Relaxed structures from a DFT study of H2O adsorbed on Al/Ir-terminated IrAl(110)

They can include metastable forms and reference structures, such as a clean host or a free molecule. Learned potentials proposed many of the starting structures, and made any amorphous part.

A slab (Al32H2Ir32O), relaxed in rev-vdW-DF2 with the first 32 atoms held:
67
Lattice="10.4141 0 0 -3.4714 9.8185 0 0 0 22.5" pbc="T T F"
Ir 0.868 1.227 6
Al 3.471 1.227 6
Ir 6.075 1.227 6
Al 8.678 1.227 6
Al 0 3.682 6
Ir 2.603 3.682 6
Al 5.207 3.682 6
Ir 7.81 3.682 6
Ir -0.868 6.136 6
Al 1.736 6.136 6
Ir 4.339 6.136 6
Al 6.943 6.136 6
Al -1.736 8.591 6
Ir 0.868 8.591 6
Al 3.471 8.591 6
Ir 6.075 8.591 6
Al 0 0 8.126
Ir 2.603 0 8.126
Al 5.207 0 8.126
Ir 7.81 0 8.126
Ir -0.868 2.455 8.126
Al 1.736 2.455 8.126
Ir 4.339 2.455 8.126
Al 6.943 2.455 8.126
Al -1.736 4.909 8.126
Ir 0.868 4.909 8.126
Al 3.471 4.909 8.126
Ir 6.075 4.909 8.126
Ir -2.603 7.364 8.126
Al 0 7.364 8.126
Ir 2.603 7.364 8.126
Al 5.207 7.364 8.126
Ir 0.869 1.226 10.195
Ir 6.077 1.229 10.199
Ir 2.603 3.683 10.194
Ir 7.81 3.68 10.198
Ir -0.867 6.138 10.199
Ir 4.338 6.137 10.195
Ir 0.867 8.589 10.2
Ir 6.077 8.591 10.194
Al 3.472 1.227 10.273
Al 8.673 1.23 10.28
Al -0.001 3.683 10.272
Al 5.212 3.678 10.28
Al 1.736 6.136 10.277
Al 6.944 6.136 10.272
Al -1.736 8.591 10.277
Al 3.471 8.591 10.273
Ir 2.602 0.004 12.278
Ir 7.804 0.002 12.277
Ir 4.344 2.448 12.278
Ir 9.542 2.46 12.273
Ir 0.868 4.905 12.277
Ir 6.082 4.907 12.273
Ir 2.608 7.363 12.278
Ir 7.808 7.362 12.277
Al 5.21 0.003 12.497
Al 10.409 0 12.508
Al 1.739 2.456 12.517
Al 3.474 4.904 12.508
Al 8.676 4.905 12.518
Al 0 7.363 12.515
Al 5.208 7.366 12.517
Al 6.951 2.467 12.737
O 6.896 2.359 14.785
H 7.262 1.483 15.037
H 5.953 2.372 15.059

A slab (Al32H2Ir32O), relaxed in rev-vdW-DF2 with the first 32 atoms held:
67
Lattice="10.4141 0 0 -3.4714 9.8185 0 0 0 22.5" pbc="T T F"
Ir 0.868 1.227 6
Al 3.471 1.227 6
Ir 6.075 1.227 6
Al 8.678 1.227 6
Al 0 3.682 6
Ir 2.603 3.682 6
Al 5.207 3.682 6
Ir 7.81 3.682 6
Ir -0.868 6.136 6
Al 1.736 6.136 6
Ir 4.339 6.136 6
Al 6.943 6.136 6
Al -1.736 8.591 6
Ir 0.868 8.591 6
Al 3.471 8.591 6
Ir 6.075 8.591 6
Al 0 0 8.126
Ir 2.603 0 8.126
Al 5.207 0 8.126
Ir 7.81 0 8.126
Ir -0.868 2.455 8.126
Al 1.736 2.455 8.126
Ir 4.339 2.455 8.126
Al 6.943 2.455 8.126
Al -1.736 4.909 8.126
Ir 0.868 4.909 8.126
Al 3.471 4.909 8.126
Ir 6.075 4.909 8.126
Ir -2.603 7.364 8.126
Al 0 7.364 8.126
Ir 2.603 7.364 8.126
Al 5.207 7.364 8.126
Ir 0.867 1.229 10.194
Ir 6.074 1.226 10.198
Ir 2.602 3.683 10.195
Ir 7.811 3.683 10.199
Ir -0.869 6.135 10.199
Ir 4.341 6.136 10.194
Ir 0.869 8.593 10.199
Ir 6.076 8.59 10.195
Al 3.476 1.223 10.28
Al 8.677 1.228 10.272
Al 0 3.682 10.277
Al 5.208 3.681 10.272
Al 1.735 6.137 10.272
Al 6.942 6.136 10.277
Al -1.735 8.591 10.273
Al 3.466 8.594 10.28
Ir 7.806 0.006 12.273
Ir 4.346 2.452 12.273
Ir 9.545 2.451 12.276
Ir 0.872 4.909 12.278
Ir 6.072 4.907 12.276
Ir -2.605 7.367 12.278
Ir 2.596 7.366 12.278
Ir -0.863 9.813 12.278
Al 0.003 0.001 12.517
Al 1.738 2.45 12.508
Al 6.94 2.45 12.518
Al 3.472 4.912 12.517
Al 8.678 4.908 12.515
Al 0.002 7.367 12.497
Al 5.201 7.364 12.508
Al 5.216 0.013 12.738
O 1.682 9.732 14.785
H 2.046 8.859 15.049
H 0.738 9.75 15.055

A slab (Al32H2Ir32O), relaxed in rev-vdW-DF2 with the first 32 atoms held:
67
Lattice="10.4141 0 0 -3.4714 9.8185 0 0 0 22.5" pbc="T T F"
Ir 0.868 1.227 6
Al 3.471 1.227 6
Ir 6.075 1.227 6
Al 8.678 1.227 6
Al 0 3.682 6
Ir 2.603 3.682 6
Al 5.207 3.682 6
Ir 7.81 3.682 6
Ir -0.868 6.136 6
Al 1.736 6.136 6
Ir 4.339 6.136 6
Al 6.943 6.136 6
Al -1.736 8.591 6
Ir 0.868 8.591 6
Al 3.471 8.591 6
Ir 6.075 8.591 6
Al 0 0 8.126
Ir 2.603 0 8.126
Al 5.207 0 8.126
Ir 7.81 0 8.126
Ir -0.868 2.455 8.126
Al 1.736 2.455 8.126
Ir 4.339 2.455 8.126
Al 6.943 2.455 8.126
Al -1.736 4.909 8.126
Ir 0.868 4.909 8.126
Al 3.471 4.909 8.126
Ir 6.075 4.909 8.126
Ir -2.603 7.364 8.126
Al 0 7.364 8.126
Ir 2.603 7.364 8.126
Al 5.207 7.364 8.126
Ir 0.873 1.225 10.198
Ir 6.079 1.227 10.196
Ir 2.603 3.679 10.195
Ir 7.809 3.684 10.198
Ir -0.869 6.133 10.195
Ir 4.318 6.151 10.21
Ir 0.888 8.577 10.21
Ir 6.075 8.594 10.195
Al 3.474 1.224 10.274
Al 8.684 1.234 10.271
Al -0.002 3.676 10.274
Al 5.208 3.683 10.277
Al 1.73 6.129 10.292
Al 6.94 6.135 10.274
Al -1.734 8.592 10.276
Al 3.475 8.597 10.296
Ir 7.834 0.029 12.284
Ir 4.344 2.447 12.278
Ir -0.863 2.455 12.284
Ir 0.855 4.886 12.291
Ir 6.075 4.913 12.28
Ir 2.612 7.348 12.336
Ir 7.807 7.36 12.277
Ir -0.854 9.814 12.278
Al 0.021 0.008 12.532
Al 5.222 0.025 12.48
Al 1.736 2.442 12.539
Al 6.95 2.472 12.536
Al 3.471 4.865 12.465
Al 8.672 4.901 12.541
Al -0.037 7.343 12.463
Al 5.233 7.38 12.469
H 2.004 6.407 14.848
O 2.352 7.318 14.752
H 3.244 7.312 15.149

A slab (Al32H2Ir32O), relaxed in rev-vdW-DF2 with the first 32 atoms held:
67
Lattice="10.4141 0 0 -3.4714 9.8185 0 0 0 22.5" pbc="T T F"
Ir 0.868 1.227 6
Al 3.471 1.227 6
Ir 6.075 1.227 6
Al 8.678 1.227 6
Al 0 3.682 6
Ir 2.603 3.682 6
Al 5.207 3.682 6
Ir 7.81 3.682 6
Ir -0.868 6.136 6
Al 1.736 6.136 6
Ir 4.339 6.136 6
Al 6.943 6.136 6
Al -1.736 8.591 6
Ir 0.868 8.591 6
Al 3.471 8.591 6
Ir 6.075 8.591 6
Al 0 0 8.126
Ir 2.603 0 8.126
Al 5.207 0 8.126
Ir 7.81 0 8.126
Ir -0.868 2.455 8.126
Al 1.736 2.455 8.126
Ir 4.339 2.455 8.126
Al 6.943 2.455 8.126
Al -1.736 4.909 8.126
Ir 0.868 4.909 8.126
Al 3.471 4.909 8.126
Ir 6.075 4.909 8.126
Ir -2.603 7.364 8.126
Al 0 7.364 8.126
Ir 2.603 7.364 8.126
Al 5.207 7.364 8.126
Ir 0.847 1.242 10.21
Ir 6.072 1.225 10.195
Ir 2.602 3.686 10.196
Ir 7.832 3.667 10.21
Ir -0.865 6.138 10.195
Ir 4.342 6.136 10.198
Ir 0.864 8.595 10.198
Ir 6.072 8.589 10.195
Al 3.467 1.228 10.274
Al 8.673 1.22 10.292
Al 0.005 3.688 10.296
Al 5.208 3.684 10.277
Al 1.74 6.144 10.272
Al 6.943 6.133 10.274
Al -1.736 8.594 10.276
Al 3.467 8.587 10.274
Ir 2.594 0.011 12.278
Ir 4.331 2.457 12.278
Ir 9.53 2.457 12.336
Ir 0.887 4.94 12.285
Ir 6.079 4.91 12.28
Ir 2.602 7.368 12.284
Ir 7.809 7.36 12.277
Ir 4.322 9.798 12.291
Al 6.902 2.44 12.465
Al 1.755 2.477 12.48
Al -1.73 4.939 12.469
Al 3.485 4.922 12.536
Al 0.001 7.386 12.532
Al 5.201 7.354 12.541
Al 1.723 9.815 12.538
Al 6.935 9.777 12.463
O 9.592 2.206 14.754
H 8.844 1.581 14.856
H 9.3 3.05 15.147
